Relaxed structures: Yb3Ge5 on CdSe(10-10)

The contact is strained to fit the semiconductor's face, in one or more orientations, and the learned potential PET-MAD chose the terminations. DFT then relaxed each cell, with the semiconductor's middle held.

A periodic cell with two interfaces (Cd22Ge22Se27Yb17), relaxed in r2SCAN:
88
Lattice="4.3461 7.0889 0 -4.3461 7.0889 0 2.1813 -0.0334 38.7107" pbc="T T T"
Se 0 0.879 0.627
Cd 0 3.544 0.627
Se 0 7.968 0.627
Cd 0 10.633 0.627
Se 0 4.424 3.136
Cd 0 7.088 3.136
Cd 4.346 7.089 3.136
Se 0 11.513 3.136
Cd 2.173 3.544 4.391
Se -2.173 7.968 4.391
Se 2.173 7.968 4.391
Cd 2.173 10.633 4.391
Cd -2.175 6.97 6.767
Se 2.171 4.23 6.95
Se -2.175 4.225 7.021
Cd 2.171 6.926 6.969
Cd 0.04 3.133 8.147
Cd -0.044 10.219 8.146
Se -0.093 7.573 8.305
Se 4.434 7.575 8.304
Yb -2.18 6.08 9.995
Se -0.199 4.028 10.66
Se 0.197 11.111 10.66
Se 2.173 7.049 11.79
Yb 2.173 4.067 12.218
Yb 2.173 9.941 12.318
Ge -0.339 7.112 12.549
Ge 4.681 7.116 12.547
Ge -0.044 4.805 14.181
Ge 0.052 11.897 14.177
Ge 0.05 2.036 14.278
Ge -0.045 9.123 14.281
Yb 2.173 6.985 14.664
Yb -2.173 7.014 14.829
Yb 2.176 3.463 16.158
Yb 2.174 10.524 16.154
Ge -0.003 5.758 16.497
Ge 4.347 5.757 16.496
Ge -0.005 8.365 16.757
Ge 4.352 8.366 16.753
Ge 0.003 4.029 18.366
Yb -2.172 6.745 18.401
Yb 2.174 6.753 18.381
Ge 0.002 11.117 18.365
Ge -0.001 8.282 19.86
Ge 4.349 8.282 19.86
Ge 0.005 5.728 20.342
Ge 4.343 5.727 20.341
Yb 2.174 3.419 20.426
Yb 2.174 10.513 20.43
Ge 0.003 2.124 22.199
Yb -2.173 6.936 22.243
Yb 2.175 6.937 22.246
Ge -0.002 9.213 22.2
Ge 0 4.671 22.64
Ge 0.001 11.759 22.639
Yb 2.174 3.131 24.133
Yb 2.174 10.217 24.13
Ge -0.001 7.956 24.287
Ge 4.349 7.958 24.288
Yb -2.172 7.193 26.364
Yb 2.174 7.196 26.364
Se 2.175 4.354 26.673
Se 2.175 11.439 26.671
Cd 0.002 3.483 28.005
Se 0.001 7.903 28.045
Se 4.348 7.903 28.045
Cd 0.001 10.572 28.005
Se 0.005 4.377 30.519
Se 4.351 4.377 30.519
Cd 0.004 7.047 30.549
Cd 4.35 7.047 30.549
Se 2.177 0.841 31.812
Cd 2.178 3.508 31.796
Se 2.177 7.929 31.812
Cd 2.178 10.596 31.796
Se 2.181 4.391 34.32
Cd -2.165 7.055 34.32
Cd 2.181 7.055 34.32
Se 2.181 11.479 34.32
Cd 0.008 3.511 35.574
Se 0.008 7.935 35.574
Se 4.354 7.935 35.574
Cd 0.008 10.6 35.574
Se 0.008 4.391 38.083
Se 4.354 4.391 38.083
Cd 0.008 7.055 38.083
Cd 4.354 7.055 38.083
